Relaxed surfaces of Ca2Y3Te6 (C2/m)

Miller indices refer to the conventional cell with roughly a = 7.6 Å, b = 13.1 Å, c = 7.8 Å, beta = 109.0°. A slab's termination, or an adsorbate's site, needn't be the most stable one. Unless it was free, the lattice is the bulk crystal's, which may come from another functional.

A (10-1) slab with Te6Y3 beyond the crystal's formula (14 Ca, 48 Te and 24 Y atoms), relaxed in r2SCAN+rVV10:
86
Lattice="13.0521 0 0 0 17.6769 0 0 0 24.6537" pbc="T T F"
Te 12.977 6.439 7.119
Te 0.017 15.425 7.201
Te 4.369 6.503 7.509
Te 8.704 6.541 7.54
Te 4.356 15.415 7.539
Te 8.719 15.395 7.521
Te 8.724 2.294 7.641
Te 4.344 11.218 7.636
Te 8.781 11.167 7.634
Te 0.008 2.241 7.672
Te 4.269 2.315 7.68
Ca 10.971 8.749 7.695
Te -0.001 11.16 7.657
Ca 10.858 17.635 7.734
Ca 2.205 17.632 7.759
Y 6.482 4.444 7.867
Y 10.883 4.475 7.872
Y 2.153 4.576 7.875
Y 2.187 13.305 7.862
Y 6.52 13.269 7.871
Y 10.928 13.338 7.889
Ca 4.318 6.749 10.59
Y 8.709 2.261 10.744
Ca 8.69 6.704 10.662
Te 6.538 8.966 10.734
Y 4.309 11.079 10.663
Y 8.733 11.102 10.719
Ca 4.361 15.548 10.681
Ca 8.688 15.545 10.665
Te 6.522 0.118 10.779
Te 10.896 0.072 10.832
Y 13.05 2.248 10.826
Y 4.312 2.259 10.796
Te 2.148 8.935 10.787
Te 10.908 8.909 10.808
Y 0.035 11.067 10.757
Te 2.136 13.327 10.833
Te 2.134 0.06 10.855
Te 6.514 4.442 10.865
Te 2.119 4.477 10.867
Te 10.909 4.465 10.852
Te 6.532 13.276 10.864
Te 10.926 13.317 10.853
Te 8.67 2.337 13.846
Te 0.012 6.804 13.789
Te 4.407 6.769 13.786
Te 8.669 6.781 13.802
Y 6.528 8.998 13.827
Te 4.392 11.186 13.799
Te 8.682 11.175 13.821
Te 4.39 15.596 13.821
Te 8.653 15.606 13.8
Te 13.046 15.647 13.79
Y 10.845 0.144 13.934
Y 6.491 0.179 13.896
Te 4.378 2.311 13.867
Te 13.04 2.28 13.92
Y 2.214 8.987 13.858
Y 10.869 8.985 13.91
Te 0.004 11.128 13.875
Y 2.217 0.167 13.991
Ca 10.888 4.542 13.992
Ca 2.165 13.375 13.973
Ca 10.89 13.378 13.988
Ca 2.208 4.497 14.063
Y 4.373 6.67 16.779
Y 0.044 6.802 16.787
Y 8.695 6.771 16.781
Y 4.339 15.618 16.792
Y 8.65 15.585 16.765
Y 0.006 15.654 16.783
Ca 4.321 11.291 16.894
Ca 8.72 11.288 16.92
Te 2.182 0.029 17.017
Te 6.527 0.086 16.997
Te 10.797 0.08 17.02
Ca 8.607 2.498 16.958
Te 2.258 8.931 16.974
Te 6.518 9.005 16.981
Te 10.854 8.953 17.012
Te 2.157 4.744 17.145
Te 10.875 4.705 17.113
Te 2.17 13.508 17.115
Te 10.859 13.528 17.133
Te 6.601 4.807 17.535
Te 6.509 13.498 17.453

A (10-1) slab with Te6Y3 beyond the crystal's formula (6 Ca, 24 Te and 12 Y atoms), relaxed in r2SCAN+rVV10:
42
Lattice="8.8384 0 0 0 13.0521 0 0 0 24.6537" pbc="T T F"
Te 2.361 13.011 7.122
Te 2.275 4.371 7.532
Te 2.284 8.725 7.549
Te 6.535 8.758 7.637
Te 6.549 0.012 7.694
Te 6.477 4.305 7.671
Ca 0.091 10.983 7.679
Y 4.28 2.188 7.817
Y 4.38 6.448 7.816
Y 4.347 10.935 7.834
Ca 2.086 4.303 10.593
Ca 2.143 8.688 10.649
Y 6.618 0.046 10.728
Y 6.604 4.277 10.679
Y 6.565 8.706 10.679
Te 4.36 2.121 10.842
Te 4.405 6.516 10.836
Te 8.712 6.537 10.803
Te 4.388 10.907 10.845
Te 8.746 10.881 10.835
Te 8.753 2.13 10.854
Te 2.026 0.01 13.818
Te 2.071 4.406 13.812
Te 6.517 4.396 13.799
Te 2.042 8.672 13.809
Te 6.523 8.698 13.818
Y 8.651 6.48 13.926
Te 6.557 13.041 13.851
Y 8.665 2.249 13.974
Ca 4.288 10.891 14.004
Y 8.704 10.872 13.975
Ca 4.345 2.223 14.061
Y 2.051 0.078 16.837
Y 2.151 4.338 16.837
Y 2.084 8.644 16.82
Te 8.792 2.221 16.982
Te 8.72 6.514 16.96
Ca 6.34 8.595 16.974
Te 8.734 10.82 17.017
Te 4.156 2.155 17.121
Te 4.147 10.853 17.105
Te 4.069 6.567 17.532

A (10-1) slab with Te12Y6 beyond the crystal's formula (12 Ca, 48 Te and 24 Y atoms), relaxed in r2SCAN+rVV10:
84
Lattice="13.0521 0 0 0 17.6769 0 0 0 24.6537" pbc="T T F"
Te 12.988 6.467 7.159
Te 0.013 15.449 7.19
Te 8.699 6.507 7.256
Te 4.359 6.535 7.507
Te 4.331 15.436 7.545
Te 8.722 15.424 7.532
Te 8.768 11.214 7.612
Te 13.026 11.174 7.646
Te 4.336 11.253 7.628
Ca 10.855 0.014 7.743
Te 0.001 2.268 7.685
Te 8.713 2.283 7.686
Te 4.272 2.352 7.656
Ca 10.865 8.655 7.704
Ca 2.201 0.022 7.751
Y 6.546 4.529 7.833
Y 2.163 13.319 7.845
Y 6.509 13.305 7.836
Y 10.828 4.539 7.897
Y 2.152 4.617 7.852
Y 10.929 13.366 7.866
Ca 4.394 6.748 10.577
Y 0.003 11 10.726
Y 4.334 11.042 10.66
Y 8.729 11.042 10.689
Ca 4.347 15.587 10.685
Ca 8.693 15.572 10.674
Te 2.143 0.118 10.848
Te 6.54 0.142 10.824
Y 4.355 2.324 10.752
Y 8.745 2.402 10.776
Y 12.989 2.358 10.838
Te 6.533 4.465 10.819
Te 2.167 8.931 10.802
Te 10.873 8.914 10.791
Te 6.556 8.978 10.754
Te 2.142 13.304 10.82
Te 6.534 13.289 10.824
Te 10.908 13.306 10.835
Te 10.886 0.1 10.855
Te 2.142 4.497 10.858
Te 10.897 4.486 10.86
Te 4.384 6.749 13.796
Te 8.681 6.76 13.794
Te 13.045 6.781 13.835
Y 6.59 8.888 13.815
Te 4.383 11.128 13.806
Te 8.692 11.146 13.798
Te 13.038 11.104 13.83
Te 4.384 15.619 13.834
Te 8.671 15.617 13.818
Te 13.045 15.634 13.83
Y 6.523 0.246 13.928
Te 4.359 2.315 13.851
Te 8.705 2.332 13.862
Te 13.022 2.268 13.9
Y 10.833 8.844 13.878
Y 2.171 8.922 13.902
Y 2.192 0.204 13.994
Y 10.849 0.205 13.964
Ca 2.179 13.336 13.968
Ca 10.886 13.351 13.98
Ca 2.132 4.498 14.077
Y 4.374 6.629 16.802
Y 8.75 6.707 16.756
Y 13.033 6.717 16.821
Y 0.017 15.618 16.818
Y 4.363 15.604 16.809
Y 8.65 15.557 16.787
Ca 4.325 11.224 16.903
Ca 8.723 11.232 16.911
Te 10.81 0.032 17.041
Te 6.552 0.072 17.007
Ca 8.713 2.592 16.95
Te 2.254 8.894 16.998
Te 6.525 8.978 16.968
Te 10.865 8.963 16.968
Te 2.19 17.67 17.026
Te 2.167 4.711 17.146
Te 2.195 13.487 17.109
Te 10.857 13.499 17.121
Te 10.88 4.739 17.397
Te 6.59 4.779 17.495
Te 6.513 13.474 17.463

A (10-1) slab (8 Ca, 24 Te and 12 Y atoms), relaxed in r2SCAN+rVV10:
44
Lattice="8.8384 0 0 0 13.0521 0 0 0 24.6537" pbc="T T F"
Te 2.274 0 7.224
Te 2.306 4.344 7.518
Te 2.306 8.708 7.518
Te 6.582 0 7.625
Te 6.518 4.303 7.629
Te 6.518 8.749 7.629
Ca 0.046 2.208 7.751
Ca 0.046 10.844 7.751
Y 4.359 2.153 7.915
Y 4.42 6.526 7.906
Y 4.359 10.899 7.915
Ca 2.126 4.363 10.673
Te 8.716 6.526 10.72
Ca 2.126 8.689 10.673
Y 6.583 0 10.826
Te 8.775 2.139 10.817
Y 6.583 4.324 10.754
Y 6.583 8.728 10.754
Te 8.775 10.913 10.817
Te 4.353 2.132 10.858
Te 4.398 6.526 10.883
Te 4.353 10.92 10.858
Te 2.033 0 13.771
Te 2.077 4.394 13.795
Te 6.494 4.387 13.837
Y 8.686 6.526 13.828
Te 2.077 8.658 13.795
Te 6.494 8.665 13.837
Te 6.553 0 13.934
Y 8.686 2.202 13.9
Y 8.686 10.85 13.9
Ca 4.305 2.163 13.981
Ca 4.305 10.889 13.981
Y 2.011 0 16.748
Y 2.072 4.373 16.739
Y 2.072 8.679 16.739
Ca 6.385 4.318 16.903
Ca 6.385 8.734 16.903
Te 8.751 2.223 17.025
Te 8.687 6.526 17.029
Te 8.751 10.829 17.025
Te 4.125 2.182 17.136
Te 4.125 10.87 17.136
Te 4.156 6.526 17.43

A (10-1) slab with Te10Y6 beyond the crystal's formula (12 Ca, 46 Te and 24 Y atoms), relaxed in r2SCAN+rVV10:
82
Lattice="13.0521 0 0 0 17.6769 0 0 0 24.6537" pbc="T T F"
Te 0 15.52 7.157
Te 4.293 6.365 7.433
Te 8.759 6.365 7.433
Te 0 2.414 7.601
Te 0 11.301 7.583
Te 4.343 11.306 7.59
Te 8.709 11.306 7.59
Te 4.34 15.507 7.568
Te 8.712 15.507 7.568
Te 4.476 2.077 7.799
Te 8.577 2.077 7.799
Y 2.162 13.373 7.824
Y 10.89 13.373 7.824
Ca 2.161 17.625 7.827
Ca 10.892 17.625 7.827
Y 6.526 4.402 7.92
Y 6.526 13.363 7.852
Y 2.477 4.179 8.01
Y 10.575 4.179 8.01
Ca 4.328 6.749 10.545
Ca 8.724 6.749 10.545
Y 0 11.061 10.585
Y 4.314 11.104 10.595
Y 8.738 11.104 10.595
Te 2.161 8.939 10.662
Te 10.891 8.939 10.662
Te 6.526 8.966 10.696
Ca 4.351 15.557 10.71
Ca 8.701 15.557 10.71
Te 2.133 13.329 10.805
Te 10.919 13.329 10.805
Te 2.133 0.08 10.914
Te 6.526 0.099 10.926
Te 10.919 0.08 10.914
Y 4.355 2.236 10.947
Y 8.697 2.236 10.947
Y 0 2.272 10.854
Te 2.15 4.472 10.912
Te 6.526 4.464 10.917
Te 10.902 4.472 10.912
Te 6.526 13.294 10.853
Te 0 6.782 13.737
Te 4.376 6.774 13.742
Te 8.676 6.774 13.742
Y 2.171 9.01 13.706
Y 10.882 9.01 13.706
Te 0 11.147 13.728
Te 4.393 11.166 13.74
Te 8.659 11.166 13.74
Y 6.526 8.974 13.8
Te 0 15.629 13.801
Te 4.393 15.594 13.849
Te 8.659 15.594 13.849
Ca 2.175 13.366 13.943
Ca 10.877 13.366 13.943
Te 0 2.28 13.958
Te 4.365 2.307 13.992
Te 8.687 2.307 13.992
Y 2.212 0.142 14.059
Y 10.841 0.142 14.059
Y 6.526 0.185 14.069
Ca 2.198 4.497 14.108
Ca 10.854 4.497 14.108
Y 4.049 7.067 16.644
Y 9.003 7.067 16.644
Y 0 6.844 16.733
Ca 4.365 11.298 16.827
Ca 8.687 11.298 16.827
Y 0 15.56 16.801
Y 4.364 15.55 16.83
Y 8.688 15.55 16.83
Te 2.05 9.169 16.854
Te 11.002 9.169 16.854
Te 6.526 8.832 17.053
Te 2.186 13.416 17.086
Te 10.866 13.416 17.086
Te 2.183 17.617 17.064
Te 6.526 17.622 17.071
Te 10.869 17.617 17.064
Te 2.233 4.881 17.22
Te 10.819 4.881 17.22
Te 6.526 13.403 17.497

A (10-1) slab with Te16Y9 beyond the crystal's formula (10 Ca, 46 Te and 24 Y atoms), relaxed in r2SCAN+rVV10:
80
Lattice="15.7631 0 0 5.8517 14.6367 0 0 0 24.6537" pbc="T T F"
Te 12.248 5.324 6.943
Te 7.082 12.666 7.095
Te 5.047 0.468 7.39
Te 5.834 6.888 7.582
Te 15.616 7.935 7.596
Te 19.231 10.414 7.582
Te 16.666 14.457 7.584
Te 2.287 4.45 7.657
Ca 12.499 8.273 7.72
Te 9.495 9.235 7.669
Te 12.984 11.408 7.652
Te 14.638 1.901 7.795
Y 6.456 9.823 7.807
Y 9.935 12.273 7.815
Ca 19.92 13.448 7.758
Y 13.645 14.229 7.834
Y 15.127 4.962 7.878
Y 18.641 7.39 7.867
Y 11.803 2.637 8.036
Ca 4.75 0.72 10.517
Y 6.035 6.684 10.594
Te 5.356 3.75 10.698
Y 2.348 4.26 10.715
Ca 15.653 8.023 10.711
Y 9.499 9.067 10.736
Ca 19.193 10.462 10.699
Y 13.102 11.609 10.745
Te 13.67 14.613 10.742
Te 1.714 1.28 10.833
Te 8.987 6.139 10.779
Te 12.549 8.575 10.836
Te 6.516 9.794 10.807
Te 16.13 11.143 10.796
Te 10.053 12.186 10.807
Y 14.51 1.9 10.911
Te 11.518 2.577 10.918
Te 15.05 4.945 10.884
Te 2.955 7.358 10.865
Te 19.728 13.525 10.87
Y 16.717 14.265 10.853
Te 8.299 3.076 13.736
Y 5.307 3.753 13.743
Te 4.766 0.708 13.77
Te 2.339 4.373 13.821
Y 8.951 6.025 13.801
Te 5.94 6.764 13.784
Te 15.615 8.103 13.847
Te 19.152 10.496 13.847
Te 13.119 11.714 13.818
Te 6.951 12.931 13.789
Y 1.706 1.393 13.939
Te 11.998 5.676 13.912
Y 12.566 8.681 13.908
Te 9.538 9.147 13.858
Y 16.169 11.223 13.917
Ca 10.016 12.266 13.943
Te 16.682 14.151 13.874
Te 14.461 1.902 13.955
Ca 6.476 9.828 13.955
Ca 15.067 4.932 14.137
Y 19.633 13.606 14.06
Y 8.014 3.016 16.618
Y 4.69 0.691 16.775
Y 12.023 6.061 16.82
Y 15.733 8.016 16.839
Y 19.213 10.467 16.847
Y 7.027 12.9 16.786
Te 5.179 3.752 16.858
Ca 5.748 6.841 16.896
Ca 13.169 12.017 16.933
Te 1.766 1.202 16.997
Te 12.685 8.881 17.002
Te 16.173 11.055 16.985
Te 9.003 5.832 17.07
Te 6.437 9.875 17.071
Te 10.052 12.354 17.058
Te 19.834 13.401 17.072
Te 14.77 5.185 17.263
Te 18.587 7.624 17.559
Te 7.568 0.329 17.71

A (10-1) slab with Ca2Te6Y beyond the crystal's formula (16 Ca, 48 Te and 22 Y atoms), relaxed in r2SCAN+rVV10:
86
Lattice="13.0521 0 0 0 17.6769 0 0 0 24.6537" pbc="T T F"
Te 0 15.377 7.105
Te 0 6.567 7.178
Te 4.343 6.552 7.523
Te 8.709 6.552 7.523
Te 4.293 2.355 7.64
Te 8.759 2.355 7.64
Te 4.215 11.123 7.605
Te 8.837 11.123 7.605
Te 4.288 15.466 7.566
Te 8.765 15.466 7.566
Te 0 2.29 7.658
Ca 2.195 8.866 7.708
Ca 10.857 8.866 7.708
Te 0 11.144 7.665
Ca 2.178 17.562 7.732
Ca 10.875 17.562 7.732
Y 2.253 13.389 7.816
Y 10.799 13.389 7.816
Y 6.526 4.444 7.854
Y 2.155 4.519 7.881
Y 10.897 4.519 7.881
Y 4.389 11.177 10.57
Y 8.663 11.177 10.57
Ca 4.412 15.484 10.597
Ca 8.64 15.484 10.597
Y 4.318 2.262 10.739
Y 8.734 2.262 10.739
Ca 4.35 6.728 10.661
Ca 8.702 6.728 10.661
Te 6.526 0.151 10.788
Y 0 2.215 10.816
Te 2.123 4.487 10.845
Te 6.526 4.454 10.838
Te 10.929 4.487 10.845
Te 2.16 8.929 10.83
Te 6.526 8.946 10.756
Te 10.892 8.929 10.83
Y 0 11.108 10.764
Te 2.134 13.299 10.832
Te 10.918 13.299 10.832
Te 2.171 0.101 10.863
Te 10.882 0.101 10.863
Te 6.526 13.246 10.887
Te 4.366 2.317 13.823
Te 8.686 2.317 13.823
Te 0 6.792 13.816
Te 4.403 6.759 13.808
Te 8.649 6.759 13.808
Y 6.526 9.031 13.837
Te 4.355 11.145 13.791
Te 8.697 11.145 13.791
Te 4.392 15.624 13.822
Te 8.66 15.624 13.822
Te 0 15.677 13.767
Y 6.526 0.138 13.889
Te 0 2.301 13.897
Y 2.208 8.984 13.915
Y 10.844 8.984 13.915
Te 0 11.095 13.865
Ca 2.176 4.518 13.993
Ca 10.876 4.518 13.993
Y 2.137 0.07 14.084
Y 10.916 0.07 14.084
Ca 2.114 13.439 14.057
Ca 10.938 13.439 14.057
Y 4.371 6.727 16.773
Y 8.681 6.727 16.773
Y 0 6.802 16.799
Y 4.273 15.534 16.838
Y 8.779 15.534 16.838
Ca 4.331 2.38 16.946
Ca 8.721 2.38 16.946
Ca 4.349 11.361 16.922
Ca 8.704 11.361 16.922
Te 2.311 0.123 17.048
Te 6.526 0.103 16.988
Te 10.741 0.123 17.048
Te 2.233 8.891 17.013
Te 10.819 8.891 17.013
Te 6.526 8.956 16.996
Te 2.183 4.694 17.131
Te 10.869 4.694 17.131
Te 2.238 13.457 17.087
Te 10.814 13.457 17.087
Te 6.526 4.68 17.475
Te 6.526 13.546 17.549

A (10-1) slab with Ca2Te6Y2 beyond the crystal's formula (14 Ca, 42 Te and 20 Y atoms), relaxed in r2SCAN+rVV10:
76
Lattice="8.8384 0 0 0 26.1043 0 0 0 27.7536" pbc="T T F"
Te 2.202 16.815 7.231
Te 6.415 13.021 7.505
Ca 8.572 15.212 7.648
Te 6.633 17.557 7.618
Y 4.684 15.423 7.763
Te 4.408 6.44 10.257
Ca 2.139 17.439 10.299
Y 6.539 12.902 10.53
Te 4.39 10.748 10.623
Y 6.524 17.531 10.611
Te 4.358 19.692 10.587
Te 8.705 6.454 10.68
Ca 2.173 8.632 10.701
Te 8.671 10.709 10.657
Te 4.399 15.224 10.708
Te 8.681 15.226 10.729
Te 4.417 2.148 10.773
Ca 2.173 4.274 10.805
Te 8.712 19.704 10.757
Te 4.416 23.986 10.788
Te 8.659 2.189 10.858
Y 6.478 8.594 10.944
Ca 2.172 21.861 10.924
Te 8.63 23.928 10.874
Y 6.538 0.026 11.148
Y 6.489 4.332 11.054
Y 6.447 21.784 11.153
Te 2.026 13.028 13.619
Te 2.058 17.424 13.623
Te 6.552 13.025 13.694
Te 6.516 17.427 13.742
Te 2.089 8.63 13.755
Y 8.69 10.817 13.763
Ca 4.3 10.872 13.779
Ca 4.309 15.202 13.815
Y 8.682 15.226 13.772
Te 2.097 4.427 13.853
Y 8.706 6.526 13.877
Te 6.477 8.625 13.9
Y 8.706 19.578 13.877
Ca 4.265 23.954 13.938
Ca 4.274 2.18 13.975
Y 8.722 2.235 13.991
Te 6.485 4.422 13.999
Te 2.058 21.729 14.011
Y 8.73 23.93 13.982
Te 2.022 0.027 14.06
Te 6.548 0.024 14.135
Te 6.517 21.732 14.131
Y 2.036 13.026 16.605
Y 2.127 17.372 16.6
Y 2.086 8.72 16.7
Y 2.096 4.458 16.81
Ca 6.402 17.296 16.83
Ca 6.402 8.779 16.949
Te 8.754 10.863 16.896
Te 8.782 15.228 16.879
Te 4.158 10.904 16.98
Te 4.158 15.17 16.966
Te 8.701 19.453 16.997
Te 4.175 23.932 17.046
Te 8.731 23.931 17.024
Te 4.184 2.304 17.131
Te 8.742 2.343 17.097
Ca 6.402 4.42 17.053
Te 8.708 6.599 17.074
Y 2.051 21.625 17.142
Y 2.035 0.15 17.223
Te 4.216 19.464 17.166
Te 4.166 6.613 17.497
Ca 6.436 21.717 17.454
Y 3.89 23.733 19.99
Te 1.942 21.599 20.136
Ca 0.003 23.944 20.106
Te 2.159 0.031 20.248
Te 6.372 22.342 20.522

A (10-1) slab with Te8Y3 beyond the crystal's formula (14 Ca, 50 Te and 24 Y atoms), relaxed in r2SCAN+rVV10:
88
Lattice="13.0521 0 0 0 17.6769 0 0 0 30.7461" pbc="T T F"
Te 6.57 2.575 8.241
Te 6.432 13.126 10.098
Y 4.673 2.368 10.514
Y 8.49 2.377 10.509
Te 2.306 0.219 10.613
Te 10.85 0.293 10.585
Te 2.269 4.375 10.563
Te 10.848 4.436 10.585
Te 2.167 13.243 10.595
Te 10.887 13.228 10.561
Te 2.197 9.011 10.693
Te 10.773 9.051 10.715
Ca 4.435 15.476 10.706
Y 13.045 2.319 10.8
Ca 4.333 6.619 10.823
Ca 8.734 6.632 10.849
Te 6.529 8.955 10.754
Y 4.352 11.187 10.878
Y 12.992 11.16 10.866
Y 8.664 11.307 10.89
Te 6.6 17.612 10.931
Te 6.54 4.619 11.501
Y 2.252 0.137 13.64
Y 10.781 0.096 13.551
Ca 10.829 13.467 13.634
Ca 2.209 4.517 13.72
Ca 10.847 4.529 13.739
Te 13.05 6.829 13.748
Ca 2.169 13.418 13.704
Te 0.003 2.259 13.816
Te 4.38 2.283 13.848
Te 8.692 2.291 13.826
Y 2.16 8.97 13.786
Y 10.845 8.968 13.834
Te 0.012 15.666 13.795
Y 6.555 0.144 13.85
Y 6.537 8.936 13.879
Te 4.382 11.165 13.875
Te 8.639 11.185 13.895
Te 13.036 11.162 13.872
Te 4.379 15.583 13.867
Te 8.657 15.603 13.872
Te 4.329 6.846 13.96
Te 8.698 6.827 13.987
Te 2.197 0.113 16.786
Te 10.88 0.132 16.759
Te 2.146 4.676 16.898
Te 6.523 4.7 16.93
Te 10.886 4.668 16.92
Y 13.023 6.815 16.896
Te 10.921 9.033 16.875
Te 2.147 9.053 16.879
Te 2.144 13.471 16.871
Te 6.542 13.474 16.874
Te 10.939 13.451 16.851
Y 8.734 15.668 16.912
Y 13.041 15.7 16.868
Te 6.528 0.13 16.998
Ca 4.317 2.442 17.026
Ca 8.732 2.43 17.007
Te 6.514 8.97 16.951
Ca 4.358 11.218 17.042
Y 4.366 15.665 16.961
Y 4.274 6.822 17.106
Ca 8.749 11.169 17.112
Y 8.797 6.863 17.196
Te 13.038 2.34 19.246
Te 12.978 7.024 19.815
Ca 2.193 0.34 19.923
Ca 10.845 0.328 19.897
Y 6.533 4.64 19.946
Y 10.914 13.329 19.857
Y 2.174 13.449 19.869
Y 6.586 13.476 19.881
Ca 2.091 9.159 20.04
Te 8.806 15.585 20.031
Te 13.049 15.681 19.992
Te 4.22 6.74 20.133
Te 4.329 15.625 20.053
Te 8.73 2.523 20.161
Te 4.258 2.584 20.183
Y 1.853 4.591 20.232
Y 11.088 4.583 20.237
Te 8.728 6.666 20.161
Te 4.359 11.392 20.151
Te 8.691 11.408 20.185
Te 0.094 11.51 20.648
Te 13.008 4.384 22.506

A (10-1) slab with Te10Y6 beyond the crystal's formula (12 Ca, 46 Te and 24 Y atoms), relaxed in r2SCAN+rVV10:
82
Lattice="8.8384 0 0 0 26.1043 0 0 0 24.6537" pbc="T T F"
Te 2.402 25.933 7.038
Te 2.389 8.84 7.067
Te 2.326 13.133 7.18
Te 5.738 4.334 7.494
Te 2.344 17.406 7.526
Te 6.638 13.073 7.615
Te 6.585 17.366 7.628
Te 2.34 21.676 7.598
Te 6.619 21.724 7.635
Te 6.654 8.885 7.65
Ca 0.089 15.28 7.746
Ca 0.159 23.866 7.724
Te 6.71 25.981 7.728
Ca 0.21 10.896 7.831
Y 4.473 1.696 7.856
Y 4.477 6.974 7.906
Y 4.373 10.977 7.854
Y 4.416 15.242 7.898
Y 4.471 19.557 7.909
Y 4.438 23.838 7.913
Y 6.498 4.364 10.682
Te 8.667 6.52 10.704
Ca 2.154 17.407 10.681
Te 8.763 19.577 10.746
Te 4.295 2.104 10.771
Te 8.732 2.22 10.824
Ca 2.071 4.421 10.837
Te 4.332 6.607 10.818
Y 6.579 8.779 10.779
Te 4.345 10.921 10.778
Y 6.598 13.014 10.812
Te 4.384 15.19 10.842
Te 8.791 15.185 10.818
Y 6.619 17.372 10.753
Ca 2.216 21.755 10.773
Y 6.61 21.765 10.766
Te 8.823 23.946 10.813
Te 8.782 10.888 10.855
Te 4.441 19.552 10.886
Te 4.446 23.949 10.878
Y 6.644 26.085 10.863
Ca 4.36 2.106 13.816
Te 6.538 4.307 13.829
Y 8.625 6.545 13.791
Te 1.985 8.681 13.776
Te 6.446 8.684 13.84
Te 1.99 13.078 13.768
Te 2.047 17.44 13.812
Te 6.478 17.445 13.835
Y 8.671 19.616 13.842
Te 6.487 21.743 13.799
Te 2.099 26.023 13.835
Te 6.602 0.006 13.95
Te 2.136 4.422 13.883
Ca 4.215 10.875 13.881
Y 8.659 10.866 13.887
Te 6.507 13.054 13.908
Y 8.65 15.258 13.9
Te 2.086 21.71 13.875
Y 8.69 23.851 13.875
Y 8.771 2.162 13.972
Ca 4.277 15.223 13.972
Y 1.993 8.793 16.741
Y 1.959 13.073 16.745
Y 1.954 25.657 16.748
Y 1.958 4.83 16.798
Y 2.015 17.388 16.755
Y 2.057 21.653 16.8
Ca 6.221 21.735 16.822
Te 8.559 6.649 16.925
Ca 6.272 8.764 16.93
Ca 6.342 17.351 16.907
Te 8.65 10.906 17.018
Te 8.685 15.264 17.026
Te 8.631 19.557 17.039
Te 8.615 23.745 17.004
Te 4.091 10.954 17.056
Te 4.087 15.224 17.128
Te 0.693 2.192 17.16
Te 4.105 19.497 17.474
Te 4.029 6.697 17.616
Te 4.041 23.791 17.587

A (10-1) slab with Te2 beyond the crystal's formula (16 Ca, 50 Te and 24 Y atoms), relaxed in r2SCAN+rVV10:
90
Lattice="13.0521 0 0 0 17.6769 0 0 0 30.7461" pbc="T T F"
Te 8.711 0.491 7.948
Ca 8.811 15.832 9.926
Te 6.555 4.402 10.239
Te 6.534 13.305 10.192
Y 8.768 2.064 10.349
Te 10.856 13.288 10.522
Te 10.889 4.339 10.579
Te 2.217 4.399 10.566
Te 6.544 8.985 10.614
Te 2.238 9.068 10.607
Te 2.171 13.271 10.596
Ca 4.363 6.636 10.698
Ca 8.762 6.582 10.691
Te 10.805 9.06 10.657
Te 2.266 0.198 10.763
Ca 4.332 15.486 10.846
Te 6.416 0.07 10.934
Te 11.116 0.052 10.909
Y 4.392 11.236 10.876
Y 13.025 11.169 10.873
Y 8.674 11.255 10.914
Y 0.019 2.29 10.964
Y 4.429 2.365 10.976
Ca 2.174 4.583 13.692
Te 13.042 6.826 13.689
Y 2.193 8.975 13.707
Ca 10.858 13.46 13.68
Te 8.666 2.306 13.774
Ca 10.845 4.528 13.755
Te 4.38 6.788 13.791
Te 8.658 6.779 13.772
Y 6.529 8.974 13.778
Y 10.84 8.976 13.777
Te 4.393 11.197 13.84
Ca 2.159 13.411 13.753
Y 2.204 0.117 13.856
Y 10.832 0.146 13.866
Te 4.387 2.338 13.945
Te 8.655 11.205 13.884
Te 13.035 11.158 13.859
Te 8.678 15.63 13.87
Te 0.014 15.659 13.894
Y 6.573 0.126 13.959
Te 0.027 2.315 13.966
Te 4.378 15.602 13.96
Te 2.139 4.621 16.801
Te 6.499 4.644 16.78
Y 13.006 6.833 16.787
Te 2.148 9.034 16.787
Y 4.322 6.842 16.89
Y 8.746 6.813 16.88
Te 6.512 8.976 16.852
Te 10.9 9.006 16.876
Te 2.133 13.439 16.906
Te 10.924 13.431 16.863
Te 6.543 13.478 16.887
Te 2.146 0.171 16.955
Te 10.92 0.18 16.974
Ca 8.734 2.431 16.992
Te 10.912 4.653 16.972
Ca 4.367 11.224 16.993
Y 4.333 15.661 17.04
Y 8.739 15.66 16.97
Y 13.049 15.662 16.968
Te 6.536 0.133 17.057
Ca 4.352 2.376 17.054
Ca 8.72 11.176 17.066
Y 2.097 4.594 19.77
Y 6.507 4.669 19.782
Te 0.11 6.889 19.812
Te 8.463 6.907 19.838
Y 10.904 13.381 19.832
Ca 2.194 9.15 19.9
Y 2.134 13.4 19.87
Y 6.554 13.467 19.873
Ca 2.163 0.323 20.048
Te 4.26 6.762 19.983
Ca 10.816 0.377 20.055
Te 4.355 11.365 20.15
Te 4.288 15.567 20.139
Te 8.773 15.576 20.089
Te 13.034 15.651 20.133
Te 4.309 2.56 20.18
Te 8.689 2.62 20.167
Te 8.723 11.348 20.224
Y 10.81 4.895 20.397
Te 13.024 2.557 20.508
Te 13.044 11.33 20.554
Ca 10.768 8.804 20.82
Te 10.867 6.468 22.799
